Relaxed point defects in GeSi2O6 (P42/mnm)

Each is one defect in a periodic cell, named by the atoms that it adds and removes. Nearby atoms may have rearranged, and its site needn't be the most stable one. Unless it was free, the lattice is the bulk crystal's, which may come from another functional.

One O vacancy (Ge12O71Si24, charge +2), loosely relaxed in r2SCAN+rVV10:
107
Lattice="-4.2495 8.499 0 -4.2495 -4.2495 -8.2053 -4.2495 -4.2495 8.2053" pbc="T T T"
Si -6.386 -2.107 -6.827
O -5.002 -3.371 -6.71
O -7.612 3.486 -6.71
O -5.585 -5.584 -5.537
O -5.534 -1.264 -5.532
Si -4.242 -0.017 -5.473
O -7.222 1.284 -5.537
Si -8.671 4.07 -5.463
O -4.979 -3.433 -4.155
O -7.674 3.513 -4.156
Ge -6.387 -2.112 -4.109
O -3.445 -0.851 -4.123
O -7.721 -0.789 -4.11
O -9.303 0.788 -4.111
O -5.012 0.762 -4.1
Ge -6.351 2.104 -4.107
O -7.21 -2.983 -2.687
O -2.942 -2.943 -2.679
O -9.787 -1.282 -2.676
O -5.524 -1.282 -2.681
Si -8.505 -0.006 -2.743
Si -4.256 -0.012 -2.717
O -7.228 1.287 -2.687
O -2.968 1.255 -2.672
O -9.763 2.984 -2.723
O -5.524 2.966 -2.68
Si -4.256 4.237 -2.717
Si -8.472 4.272 -2.749
O -5.074 -3.384 -1.455
O -7.631 3.427 -1.455
O -7.643 -5.101 -1.446
O -9.353 -3.409 -1.435
Si -6.377 -2.129 -1.376
O -7.657 -0.852 -1.439
O -3.396 -0.853 -1.419
O -5.103 0.842 -1.423
O -9.35 0.853 -1.445
Si -10.606 2.141 -1.423
Si -6.38 2.123 -1.372
Si -2.124 2.117 -1.364
O -3.404 3.394 -1.419
O -5.103 5.1 -1.42
Si -2.104 -2.105 -1.329
O -9.777 2.966 -0.098
O -9.828 -5.595 0.01
Ge -8.504 -4.267 -0.018
Ge -4.211 -4.208 -0.024
O -7.162 -2.94 0.001
O -2.905 -2.903 -0.001
O -9.835 -1.339 0.009
O -5.593 -1.348 0.001
Ge -12.714 0.03 0.016
Ge -8.51 -0.01 -0.016
Ge -4.257 0 0.007
O -7.198 1.343 0
O -2.891 1.317 0.018
O -11.373 1.374 -0.016
O -5.602 2.911 0.002
Ge -4.254 4.244 0.006
O -2.925 5.601 0.017
O -5.566 7.181 0.036
Si -10.493 2.249 1.201
O -7.629 -5.195 1.448
O -9.321 -3.433 1.424
O -5.111 -3.434 1.429
Si -10.598 -2.143 1.375
Si -6.386 -2.129 1.365
Si -2.149 -2.145 1.356
O -3.413 -0.863 1.431
O -7.673 -0.831 1.423
O -5.108 0.842 1.432
O -9.446 0.858 1.448
Si -6.385 2.117 1.368
O -7.687 3.395 1.428
O -3.413 3.399 1.434
O -5.111 5.093 1.431
Si -4.225 -4.22 2.734
O -7.226 -2.991 2.668
O -2.987 -2.984 2.665
O -9.749 -1.303 2.671
O -5.545 -1.289 2.669
Si -8.507 -0.002 2.732
Si -4.263 -0.008 2.73
O -7.256 1.281 2.669
O -2.957 1.262 2.669
O -9.846 2.895 2.661
O -5.548 2.968 2.67
Si -4.266 4.241 2.731
O -5.054 -3.482 4.101
Ge -2.163 -2.158 4.108
Ge -6.389 -2.124 4.104
O -7.728 -0.772 4.106
O -3.47 -0.803 4.094
O -9.35 0.791 4.082
O -5.046 0.782 4.096
Ge -6.381 2.115 4.102
O -7.735 3.451 4.101
Ge -10.511 2.229 4.224
Si -4.224 -4.223 5.492
O -2.975 -2.974 5.53
O -5.534 -1.286 5.53
Si -4.258 -0.002 5.461
O -7.249 1.283 5.533
O -9.731 3.013 5.608
O -5.072 -3.384 6.797
Si -6.379 2.122 6.838
O -7.629 3.426 6.797

One O vacancy (Ge12O71Si24, charge +1, atomic moments summing to 0.6 μB), loosely relaxed in r2SCAN+rVV10:
107
Lattice="-4.2495 8.499 0 -4.2495 -4.2495 -8.2053 -4.2495 -4.2495 8.2053" pbc="T T T"
Si -6.382 -2.108 -6.827
O -5.023 -3.377 -6.716
O -7.622 3.473 -6.716
O -5.578 -5.578 -5.536
O -5.537 -1.263 -5.529
Si -4.246 -0.003 -5.463
O -7.227 1.286 -5.536
Si -8.653 4.093 -5.459
O -5.006 -3.447 -4.14
Ge -6.385 -2.112 -4.105
O -7.719 -0.785 -4.106
O -3.465 -0.798 -4.113
O -9.3 0.787 -4.106
O -5.032 0.785 -4.099
Ge -6.36 2.115 -4.104
O -7.693 3.493 -4.14
Ge -6.387 6.354 -4.13
Si -4.236 -4.235 -2.736
O -7.218 -2.978 -2.681
O -2.974 -2.975 -2.667
O -9.78 -1.279 -2.67
O -5.527 -1.281 -2.677
Si -8.504 -0.003 -2.736
Si -4.249 -0.004 -2.728
O -7.229 1.285 -2.681
O -2.968 1.271 -2.67
O -9.773 2.974 -2.706
O -5.527 2.971 -2.676
Si -4.246 4.243 -2.729
Si -6.366 -6.367 -1.395
O -7.643 -5.097 -1.434
O -9.348 -3.406 -1.425
O -5.095 -3.398 -1.443
Si -6.377 -2.126 -1.372
O -7.657 -0.848 -1.431
O -3.397 -0.845 -1.43
O -5.099 0.845 -1.428
O -9.349 0.852 -1.433
Si -6.377 2.123 -1.371
Si -2.121 2.118 -1.365
O -7.646 3.407 -1.444
O -3.398 3.399 -1.422
O -5.092 5.101 -1.431
Si -6.358 6.389 -1.385
O -9.796 2.948 -0.055
O -7.136 -7.137 0.008
O -9.822 -5.598 0.01
Ge -8.497 -4.263 -0.004
Ge -4.219 -4.219 -0.017
O -7.163 -2.928 0.004
O -2.904 -2.903 -0.019
O -9.841 -1.331 0.01
O -5.592 -1.338 -0.004
Ge -12.723 0.022 0.012
Ge -8.507 -0.002 -0.003
Ge -4.251 -0.001 0
O -7.182 1.34 0.002
O -2.894 1.323 0.016
O -5.589 2.909 -0.004
Ge -4.253 4.249 0
O -2.921 5.601 0.017
O -5.57 7.176 0.015
Si -2.147 -2.144 1.345
Si -10.515 2.227 1.288
O -9.33 -3.422 1.429
O -5.091 -3.401 1.418
Si -10.603 -2.136 1.378
Si -6.375 -2.126 1.366
O -3.408 -0.857 1.427
O -7.664 -0.835 1.427
O -5.099 0.845 1.429
Si -6.376 2.124 1.367
O -7.649 3.41 1.418
O -3.407 3.405 1.43
O -5.108 5.094 1.427
O -7.637 -5.16 1.457
O -9.408 0.854 1.457
O -9.76 2.982 2.647
Si -4.234 -4.235 2.73
O -7.22 -2.98 2.667
O -2.985 -2.982 2.662
O -9.755 -1.297 2.674
O -5.534 -1.28 2.669
Si -8.493 -0.005 2.742
Si -4.259 -0.006 2.73
O -7.234 1.282 2.667
O -2.962 1.268 2.67
O -5.531 2.968 2.671
Si -4.262 4.246 2.731
O -5.036 -3.461 4.101
Ge -2.168 -2.164 4.114
Ge -6.373 -2.129 4.104
O -7.703 -0.79 4.107
O -3.466 -0.798 4.098
O -9.292 0.775 4.092
O -5.041 0.786 4.1
Ge -6.378 2.123 4.103
O -7.708 3.464 4.101
O -2.982 -2.981 5.544
O -5.524 -1.284 5.537
Si -4.256 -0.001 5.469
O -7.226 1.278 5.535
O -9.779 2.965 5.51
Si -8.512 4.233 5.473
O -5.093 -3.41 6.786
Si -6.377 2.124 6.839
O -7.654 3.404 6.787

One Si vacancy (Ge12O72Si23, charge -4), loosely relaxed in r2SCAN+rVV10:
107
Lattice="-4.2495 8.499 0 -4.2495 -4.2495 -8.2053 -4.2495 -4.2495 8.2053" pbc="T T T"
Ge -4.251 -4.248 -8.014
O -5.191 -3.313 -6.879
Si -6.339 -2.16 -6.851
O -7.56 3.313 -6.88
Si -6.41 2.16 -6.85
O -2.899 -2.893 -5.565
O -9.851 2.893 -5.565
O -5.549 -1.244 -5.533
Si -8.465 -0.001 -5.47
Si -4.286 0.001 -5.47
O -7.202 1.244 -5.533
Ge -6.308 -2.191 -4.108
Ge -2.173 -2.159 -4.138
O -7.695 -0.819 -4.099
O -3.478 -0.759 -4.096
O -9.272 0.76 -4.097
O -5.054 0.819 -4.099
Ge -10.578 2.159 -4.137
Ge -6.442 2.191 -4.108
O -5.083 -3.417 -3.985
O -7.668 3.417 -3.984
Si -4.251 -4.248 -2.846
Si -8.495 -4.239 -2.733
O -9.77 -1.283 -2.676
Si -8.472 -0.011 -2.74
Si -4.277 0.011 -2.739
O -2.979 1.283 -2.676
Si -4.255 4.239 -2.733
O -7.263 -2.951 -2.649
O -2.955 -2.953 -2.65
O -5.551 -1.235 -2.647
O -7.199 1.235 -2.647
O -9.794 2.953 -2.65
O -5.488 2.952 -2.649
O -9.353 -3.403 -1.45
O -3.397 3.404 -1.45
Si -6.383 -6.383 -1.37
O -7.664 -5.091 -1.425
O -5.102 -3.398 -1.416
Si -6.364 -2.136 -1.378
Si -2.118 -2.115 -1.369
O -7.647 -0.853 -1.423
O -3.409 -0.832 -1.432
O -9.341 0.833 -1.432
O -5.103 0.854 -1.423
Si -6.386 2.136 -1.377
O -7.647 3.398 -1.415
O -5.086 5.091 -1.425
O -7.148 -7.147 -0.002
O -5.583 -5.584 0.005
O -9.879 -5.526 -0.036
Ge -8.523 -4.237 -0.001
Ge -4.25 -4.25 -0.02
O -7.171 -2.903 -0.001
O -2.918 -2.916 0.005
O -9.773 -1.379 -0.035
O -1.351 -1.352 -0.002
O -5.593 -1.329 0
Ge -8.5 -0.01 -0.004
Ge -4.25 0.01 -0.004
O -7.157 1.329 0.001
O -2.978 1.38 -0.035
O -5.578 2.903 -0.001
Ge -4.227 4.237 -0.001
O -2.871 5.527 -0.036
Si -6.387 -6.371 1.395
O -7.658 -5.052 1.42
O -9.35 -3.382 1.427
O -5.105 -3.395 1.418
Si -6.37 -2.13 1.367
O -7.633 -0.846 1.431
O -3.44 -0.845 1.419
O -9.31 0.846 1.419
O -5.117 0.846 1.431
Si -6.38 2.13 1.367
O -7.645 3.395 1.418
O -3.399 3.382 1.428
O -5.092 5.053 1.42
Si -6.363 6.371 1.395
O -5.479 -5.476 2.677
Si -4.25 -4.249 2.745
O -7.223 -2.965 2.674
O -9.742 -1.29 2.673
O -5.524 -1.279 2.674
Si -8.519 -0.014 2.734
Si -4.231 0.014 2.734
O -7.225 1.279 2.675
O -3.008 1.292 2.673
O -5.526 2.965 2.674
O -7.27 5.477 2.677
O -5.042 -3.459 4.125
Ge -6.367 -2.134 4.103
O -7.694 -0.787 4.101
O -3.48 -0.781 4.112
O -9.27 0.782 4.111
O -5.056 0.788 4.102
Ge -6.382 2.134 4.104
O -7.707 3.459 4.125
O -5.531 -5.53 5.523
Si -4.25 -4.25 5.522
O -2.97 -2.969 5.523
O -5.527 -1.278 5.528
O -7.223 1.278 5.528
O -5.099 -3.404 6.793
Si -6.358 -2.141 6.837
Si -6.392 2.142 6.835
O -7.652 3.404 6.794

One Si vacancy (Ge12O72Si23, charge -3, atomic moments summing to 0.9 μB), loosely relaxed in r2SCAN+rVV10:
107
Lattice="-4.2495 8.499 0 -4.2495 -4.2495 -8.2053 -4.2495 -4.2495 8.2053" pbc="T T T"
Ge -4.25 -4.249 -8.041
O -5.182 -3.32 -6.86
O -7.569 3.32 -6.86
Si -6.351 -2.148 -6.848
Si -6.399 2.149 -6.848
O -2.914 -2.91 -5.57
O -9.835 2.911 -5.569
O -5.546 -1.249 -5.535
Si -8.471 -0.003 -5.47
Si -4.279 0.003 -5.469
O -7.204 1.25 -5.535
Ge -6.319 -2.181 -4.106
Ge -2.163 -2.151 -4.134
O -7.698 -0.814 -4.101
O -3.476 -0.766 -4.1
O -9.274 0.766 -4.1
O -5.052 0.814 -4.101
Ge -10.587 2.151 -4.135
Ge -6.432 2.181 -4.105
O -5.076 -3.419 -3.997
O -7.673 3.42 -3.997
Si -4.251 -4.249 -2.83
O -5.541 -5.541 -2.658
Si -8.497 -4.241 -2.733
O -7.257 -2.957 -2.653
O -2.96 -2.958 -2.658
O -9.773 -1.281 -2.675
O -5.547 -1.24 -2.651
Si -8.477 -0.01 -2.738
Si -4.273 0.011 -2.738
O -7.203 1.24 -2.651
O -2.977 1.281 -2.675
O -5.493 2.957 -2.653
Si -4.253 4.242 -2.733
Si -6.382 -6.383 -1.371
O -7.661 -5.094 -1.426
O -9.352 -3.403 -1.446
O -5.101 -3.399 -1.416
Si -6.365 -2.136 -1.376
Si -2.118 -2.115 -1.372
O -7.648 -0.853 -1.424
O -3.408 -0.836 -1.431
O -9.342 0.837 -1.432
O -5.101 0.854 -1.424
Si -6.386 2.136 -1.376
O -7.649 3.399 -1.416
O -3.398 3.403 -1.446
O -5.09 5.094 -1.426
O -7.153 -7.152 0.002
O -5.584 -5.584 0.002
O -9.87 -5.536 -0.028
Ge -8.516 -4.238 -0.002
Ge -4.25 -4.249 -0.016
O -7.169 -2.906 0
O -2.916 -2.914 0.002
O -9.784 -1.369 -0.027
O -5.591 -1.331 0.001
O -1.348 -1.347 0.002
Ge -8.498 -0.007 -0.003
Ge -4.253 0.007 -0.003
O -7.158 1.331 0.001
O -2.965 1.369 -0.027
O -5.581 2.906 0
Ge -4.234 4.238 -0.002
O -2.881 5.537 -0.028
Si -6.379 -6.366 1.387
O -7.655 -5.062 1.424
O -9.348 -3.387 1.428
O -5.103 -3.396 1.42
Si -6.37 -2.13 1.368
O -7.637 -0.846 1.431
O -3.432 -0.848 1.423
O -9.317 0.848 1.423
O -5.113 0.846 1.431
Si -6.38 2.13 1.368
O -7.646 3.397 1.42
O -3.402 3.388 1.427
O -5.095 5.063 1.424
Si -6.37 6.367 1.388
O -5.487 -5.483 2.677
Si -4.25 -4.249 2.745
O -7.224 -2.966 2.674
O -9.748 -1.289 2.671
O -5.525 -1.278 2.674
Si -8.513 -0.011 2.734
Si -4.237 0.012 2.734
O -7.224 1.278 2.674
O -3.002 1.289 2.671
O -5.526 2.966 2.674
O -7.263 5.484 2.677
O -5.041 -3.459 4.122
Ge -6.368 -2.133 4.103
O -7.698 -0.787 4.102
O -3.475 -0.783 4.107
O -9.275 0.784 4.107
O -5.052 0.787 4.102
Ge -6.382 2.133 4.103
O -7.708 3.459 4.122
O -5.531 -5.529 5.524
Si -4.25 -4.249 5.516
O -2.969 -2.969 5.524
O -5.526 -1.278 5.529
O -7.223 1.279 5.529
O -5.097 -3.404 6.795
Si -6.358 -2.141 6.836
Si -6.391 2.141 6.836
O -7.653 3.405 6.795

One Ge vacancy (Ge11O72Si24, charge -4), loosely relaxed in r2SCAN+rVV10:
107
Lattice="-4.2495 8.499 0 -4.2495 -4.2495 -8.2053 -4.2495 -4.2495 8.2053" pbc="T T T"
Si -6.3 -2.198 -6.843
Si -6.446 2.198 -6.843
O -5.147 -3.355 -6.708
O -7.599 3.354 -6.708
Si -8.497 4.249 -5.671
O -2.959 -2.956 -5.538
O -5.55 -1.231 -5.516
Si -8.474 -0.014 -5.48
Si -4.272 0.014 -5.48
O -7.197 1.231 -5.516
O -9.787 2.956 -5.538
O -5.036 -3.463 -4.111
Ge -6.351 -2.147 -4.116
O -7.699 -0.798 -4.099
O -3.47 -0.778 -4.109
O -9.277 0.778 -4.109
O -5.048 0.798 -4.099
Ge -6.396 2.148 -4.116
O -7.711 3.464 -4.112
Si -4.249 -4.249 -2.771
O -5.53 -5.529 -2.67
O -7.227 -2.96 -2.676
O -9.725 -1.298 -2.694
O -5.531 -1.27 -2.676
Si -8.494 -0.013 -2.741
Si -4.252 0.013 -2.741
O -7.216 1.27 -2.677
O -3.021 1.299 -2.694
O -5.52 2.961 -2.676
O -7.217 5.529 -2.67
O -7.66 -5.065 -1.437
O -9.349 -3.38 -1.433
O -5.101 -3.397 -1.449
Si -6.367 -2.129 -1.374
O -7.633 -0.843 -1.425
O -3.425 -0.843 -1.445
O -9.322 0.843 -1.445
O -5.114 0.844 -1.425
Si -6.379 2.13 -1.374
O -7.646 3.397 -1.449
O -3.398 3.38 -1.434
O -5.086 5.066 -1.437
Si -6.415 -6.399 -1.329
Si -6.331 6.4 -1.33
O -7.115 -7.115 -0.002
O -9.853 -5.566 -0.002
O -5.543 -5.544 -0.002
Ge -8.533 -4.247 -0.002
Ge -4.248 -4.249 -0.002
O -7.157 -2.911 -0.002
O -9.811 -1.347 -0.002
O -5.573 -1.34 -0.002
Ge -8.526 -0.005 -0.002
Ge -4.221 0.005 -0.002
O -7.173 1.34 -0.002
O -2.936 1.347 -0.002
O -5.59 2.911 -0.002
Ge -4.213 4.247 -0.002
O -7.203 5.545 -0.002
O -2.893 5.566 -0.002
O -5.632 7.115 -0.002
Si -6.415 -6.399 1.325
Si -6.331 6.399 1.326
O -7.661 -5.065 1.433
O -9.349 -3.38 1.429
O -5.101 -3.397 1.445
Si -6.367 -2.129 1.369
O -7.633 -0.843 1.421
O -3.425 -0.843 1.44
O -9.322 0.843 1.441
O -5.114 0.844 1.421
Si -6.379 2.129 1.369
O -7.646 3.397 1.445
O -3.398 3.38 1.429
O -5.086 5.066 1.432
O -5.53 -5.529 2.665
O -7.227 -2.961 2.672
O -9.725 -1.298 2.69
O -5.531 -1.27 2.672
Si -8.494 -0.013 2.736
Si -4.252 0.013 2.736
O -7.216 1.27 2.672
O -3.021 1.299 2.69
O -5.52 2.961 2.672
O -7.217 5.529 2.665
Si -4.248 -4.249 2.766
Ge -6.373 -6.374 4.101
O -5.036 -3.463 4.107
Ge -6.351 -2.147 4.111
Ge -2.124 -2.125 4.1
O -7.699 -0.798 4.095
O -3.47 -0.778 4.105
O -9.276 0.778 4.104
O -5.048 0.798 4.095
Ge -6.396 2.148 4.111
O -7.711 3.463 4.107
O -2.959 -2.955 5.534
O -5.55 -1.231 5.512
Si -8.474 -0.014 5.476
Si -4.272 0.014 5.476
O -7.197 1.231 5.512
O -9.787 2.956 5.534
Si -4.248 -4.249 5.666
O -5.148 -3.354 6.704
O -7.599 3.355 6.703
Si -6.3 -2.198 6.839
Si -6.446 2.198 6.838

One Ge vacancy (Ge11O72Si24, charge -3, atomic moments summing to 0.9 μB), loosely relaxed in r2SCAN+rVV10:
107
Lattice="-4.2495 8.499 0 -4.2495 -4.2495 -8.2053 -4.2495 -4.2495 8.2053" pbc="T T T"
Si -6.314 -2.185 -6.842
Si -6.433 2.184 -6.842
O -5.142 -3.357 -6.717
O -7.604 3.358 -6.717
Si -4.249 -4.25 -5.643
O -2.966 -2.964 -5.544
O -5.544 -1.239 -5.521
Si -8.48 -0.014 -5.48
Si -4.266 0.014 -5.48
O -7.202 1.239 -5.521
O -9.781 2.964 -5.544
O -5.035 -3.463 -4.112
Ge -6.353 -2.145 -4.114
O -7.701 -0.797 -4.101
O -3.469 -0.781 -4.109
O -9.278 0.781 -4.109
O -5.046 0.797 -4.101
Ge -6.394 2.146 -4.114
O -7.711 3.463 -4.112
Si -4.249 -4.249 -2.767
O -5.532 -5.531 -2.672
O -7.226 -2.963 -2.676
O -9.735 -1.291 -2.69
O -5.531 -1.271 -2.677
Si -8.493 -0.008 -2.739
Si -4.254 0.008 -2.739
O -7.216 1.271 -2.677
O -3.012 1.291 -2.69
O -5.521 2.963 -2.676
O -7.214 5.531 -2.671
O -7.659 -5.071 -1.435
O -9.349 -3.383 -1.433
O -5.099 -3.398 -1.448
Si -6.367 -2.13 -1.373
O -7.636 -0.845 -1.427
O -3.421 -0.844 -1.441
O -9.325 0.845 -1.441
O -5.11 0.845 -1.427
Si -6.379 2.13 -1.373
O -7.647 3.398 -1.448
O -3.397 3.383 -1.433
O -5.088 5.072 -1.435
Si -6.408 -6.396 -1.332
Si -6.338 6.396 -1.332
O -7.126 -7.126 -0.003
O -9.849 -5.571 -0.002
O -5.55 -5.549 -0.002
Ge -8.527 -4.245 -0.002
Ge -4.249 -4.249 -0.002
O -7.158 -2.912 -0.002
O -9.818 -1.343 -0.002
O -5.576 -1.34 -0.002
Ge -8.518 -0.004 -0.002
Ge -4.229 0.004 -0.002
O -7.171 1.34 -0.002
O -2.929 1.344 -0.002
O -5.589 2.912 -0.002
Ge -4.22 4.245 -0.002
O -7.197 5.549 -0.002
O -2.898 5.571 -0.002
O -5.62 7.127 -0.002
Si -6.408 -6.396 1.328
Si -6.338 6.396 1.328
O -7.659 -5.071 1.43
O -9.349 -3.383 1.428
O -5.099 -3.398 1.444
Si -6.367 -2.13 1.369
O -7.636 -0.845 1.423
O -3.421 -0.845 1.437
O -9.325 0.845 1.436
O -5.11 0.845 1.423
Si -6.379 2.13 1.369
O -7.647 3.398 1.444
O -3.397 3.383 1.428
O -5.088 5.071 1.43
O -5.532 -5.531 2.667
O -7.226 -2.963 2.672
O -9.735 -1.291 2.685
O -5.531 -1.271 2.672
Si -8.493 -0.008 2.735
Si -4.254 0.008 2.735
O -7.216 1.271 2.672
O -3.012 1.291 2.685
O -5.521 2.963 2.672
O -7.214 5.531 2.667
Si -4.248 -4.249 2.763
Ge -6.373 -6.374 4.1
O -5.035 -3.463 4.108
Ge -6.353 -2.145 4.109
Ge -2.124 -2.125 4.101
O -7.701 -0.797 4.096
O -3.468 -0.781 4.104
O -9.278 0.781 4.104
O -5.046 0.797 4.096
Ge -6.393 2.146 4.109
O -7.711 3.463 4.108
O -2.965 -2.964 5.539
O -5.544 -1.239 5.516
Si -8.48 -0.014 5.476
Si -4.266 0.014 5.475
O -7.203 1.239 5.516
O -9.781 2.964 5.539
Si -4.248 -4.249 5.638
O -5.143 -3.358 6.713
O -7.605 3.357 6.712
Si -6.314 -2.184 6.837
Si -6.432 2.185 6.837

One interstitial O atom (Ge12O73Si24, charge -2), loosely relaxed in r2SCAN+rVV10:
109
Lattice="-4.2495 8.499 0 -4.2495 -4.2495 -8.2053 -4.2495 -4.2495 8.2053" pbc="T T T"
Si -6.473 2.169 -6.879
O -7.834 3.365 -6.857
O -5.144 -3.383 -6.793
O -2.989 -2.984 -5.567
O -5.551 -1.304 -5.564
O -5.578 -5.506 -5.541
Si -4.266 -4.261 -5.491
Si -8.494 0.033 -5.471
Si -4.255 -0.03 -5.489
O -7.221 1.294 -5.544
Ge -6.16 2.191 -4.184
O -5.057 -3.458 -4.124
Ge -6.403 -2.129 -4.117
O -7.712 -0.772 -4.112
O -3.462 -0.835 -4.109
O -5.164 0.559 -4.089
O -9.292 0.821 -4.115
O -7.728 3.456 -4.113
Si -8.506 4.236 -2.763
O -5.559 -5.511 -2.689
O -7.249 -2.981 -2.682
O -2.982 -2.979 -2.685
O -5.539 -1.337 -2.661
O -9.773 -1.227 -2.696
Si -4.285 -0.05 -2.745
Si -8.474 0.051 -2.749
O -7.199 1.314 -2.718
O -3.034 1.283 -2.671
O -5.513 3.016 -2.625
Si -6.396 -6.359 -1.383
O -7.676 -5.084 -1.433
O -9.382 -3.385 -1.446
O -5.107 -3.417 -1.447
Si -6.398 -2.143 -1.383
Si -2.146 -2.121 -1.387
Si -10.634 -2.029 -1.383
O -3.428 -0.854 -1.443
O -7.658 -0.828 -1.437
O -5.126 0.824 -1.443
O -9.342 0.884 -1.448
Si -6.383 2.133 -1.405
O -7.671 3.399 -1.447
O -3.383 3.454 -1.417
O -5.111 5.125 -1.42
O -7.177 -7.162 -0.02
O -9.864 -5.578 -0.01
O -5.613 -5.565 -0.021
Ge -8.54 -4.233 -0.006
O -7.176 -2.928 -0.026
O -2.925 -2.916 -0.02
O -9.869 -1.292 -0.032
O -5.602 -1.35 -0.016
O -1.402 -1.308 -0.029
Ge -8.505 0.033 0.003
Ge -4.282 0.005 -0.011
Ge -0.067 0.041 -0.031
O -7.159 1.354 -0.024
O -2.95 1.351 -0.02
O -5.591 2.925 -0.009
Ge -8.503 4.244 -0.021
Ge -4.269 4.266 -0.001
O -2.935 5.614 -0.026
Si -10.62 2.108 1.345
O -7.704 -5.142 1.391
O -9.355 -3.36 1.436
O -5.07 -3.386 1.388
Si -6.376 -2.164 1.354
Si -2.153 -2.111 1.352
O -7.67 -0.876 1.402
O -3.442 -0.847 1.418
O -9.306 0.913 1.396
O -5.118 0.853 1.417
Si -2.156 2.127 1.355
Si -6.397 2.153 1.364
O -7.662 3.43 1.412
O -3.415 3.422 1.419
O -5.107 5.128 1.421
O -10.145 -0.991 2.451
O -7.099 -3.161 2.589
O -7.234 1.338 2.626
O -5.551 -5.522 2.651
Si -4.292 -4.222 2.733
O -2.99 -2.96 2.657
O -5.575 -1.289 2.655
Si -4.301 -0.006 2.729
O -3.007 1.279 2.655
O -5.525 3.005 2.663
Si -8.528 -0.168 2.788
O -8.543 -1.724 3.557
O -5.083 -3.436 4.09
Ge -2.152 -2.115 4.088
Ge -6.64 -2.024 4.065
O -3.493 -0.785 4.086
O -9.296 0.757 4.103
O -5.027 0.827 4.099
Ge -10.622 2.1 4.077
Ge -6.404 2.121 4.086
O -7.728 3.493 4.081
O -7.253 -0.276 4.297
Si -4.293 -4.212 5.433
O -5.542 -5.533 5.515
O -2.995 -2.947 5.519
O -5.504 -1.327 5.539
Si -4.3 -0.02 5.463
Si -8.43 0.097 5.491
O -7.299 1.487 5.605
O -5.154 -3.392 6.753
Si -6.391 -2.106 6.807
O -7.68 3.491 6.77

One interstitial O atom (Ge12O73Si24, charge -1, atomic moments summing to 0.9 μB), loosely relaxed in r2SCAN+rVV10:
109
Lattice="-4.2495 8.499 0 -4.2495 -4.2495 -8.2053 -4.2495 -4.2495 8.2053" pbc="T T T"
Si -6.467 2.126 -6.874
O -5.136 -3.383 -6.784
O -7.763 3.395 -6.824
O -5.554 -1.272 -5.552
O -7.272 1.269 -5.552
O -7.233 5.513 -5.555
O -5.568 -5.516 -5.548
Si -4.283 -4.249 -5.493
O -5.063 -3.452 -4.125
Ge -6.402 -2.117 -4.122
O -7.737 -0.781 -4.121
O -3.476 -0.804 -4.117
O -5.085 0.747 -4.139
O -9.32 0.8 -4.121
Ge -6.361 2.149 -4.144
O -7.748 3.46 -4.117
Si -4.273 -4.248 -2.758
Si -8.517 0.016 -2.763
Si -4.269 0.004 -2.763
O -5.554 -5.517 -2.694
O -7.24 -2.968 -2.691
O -2.987 -2.974 -2.697
O -5.545 -1.279 -2.692
O -9.79 -1.245 -2.693
O -7.232 1.295 -2.707
O -3.012 1.309 -2.686
O -5.521 2.983 -2.685
O -9.396 -3.396 -1.455
O -5.109 -3.401 -1.455
O -7.669 -0.835 -1.467
O -3.423 -0.837 -1.456
O -5.122 0.846 -1.453
O -9.367 0.868 -1.462
O -7.669 3.406 -1.456
Si -6.403 -6.355 -1.385
O -7.639 -5.058 -1.426
Si -6.392 -2.125 -1.396
Si -2.152 -2.119 -1.388
Si -10.651 -2.045 -1.373
Si -6.386 2.135 -1.398
O -3.409 3.427 -1.374
O -5.143 5.094 -1.421
O -7.192 -7.147 -0.021
O -9.856 -5.581 -0.002
O -5.6 -5.579 -0.019
Ge -4.259 -4.253 -0.023
Ge -8.537 -4.231 -0.018
O -7.179 -2.919 -0.039
O -2.942 -2.907 -0.022
O -9.877 -1.312 -0.023
O -5.602 -1.34 -0.029
O -1.381 -1.329 -0.019
Ge -8.519 0.014 -0.048
Ge -4.276 0.006 -0.021
Ge -0.056 0.03 -0.017
O -7.185 1.347 -0.033
O -2.942 1.343 -0.01
O -5.614 2.915 -0.009
Ge -4.287 4.254 0.007
O -2.959 5.608 -0.017
Si -6.403 -6.37 1.341
Si -6.396 -2.15 1.339
O -7.689 -0.863 1.333
O -7.702 -5.134 1.389
O -9.366 -3.374 1.419
O -5.081 -3.39 1.389
Si -2.162 -2.114 1.351
O -3.438 -0.84 1.413
O -9.363 0.869 1.38
O -5.125 0.852 1.41
Si -6.411 2.123 1.358
Si -2.156 2.136 1.358
O -7.674 3.405 1.416
O -3.437 3.407 1.427
O -5.14 5.1 1.423
O -10.03 -1.174 2.547
O -5.552 -5.53 2.647
O -7.126 -3.129 2.583
O -5.574 -1.268 2.643
O -7.256 1.256 2.644
Si -8.494 -4.256 2.703
Si -4.286 -4.232 2.721
O -3.002 -2.96 2.655
Si -8.574 -0.058 2.653
Si -4.286 0.01 2.721
O -3.002 1.285 2.654
O -5.564 2.966 2.667
Si -4.287 4.25 2.727
O -8.21 -1.417 3.579
O -5.079 -3.447 4.085
Ge -6.466 -2.056 4.081
Ge -2.158 -2.115 4.085
O -3.483 -0.775 4.077
O -9.267 0.746 4.081
O -5.03 0.824 4.1
Ge -10.621 2.105 4.08
Ge -6.427 2.105 4.103
O -7.736 3.486 4.077
O -7.112 -0.316 4.578
Si -4.286 -4.223 5.45
O -3.008 -2.942 5.517
Si -4.276 -0.014 5.466
Si -8.463 0.059 5.51
O -9.787 2.96 5.513
O -5.398 -1.383 5.582
O -7.345 1.509 5.615
O -5.163 -3.425 6.769
Si -6.383 -2.111 6.824
O -7.668 3.493 6.783
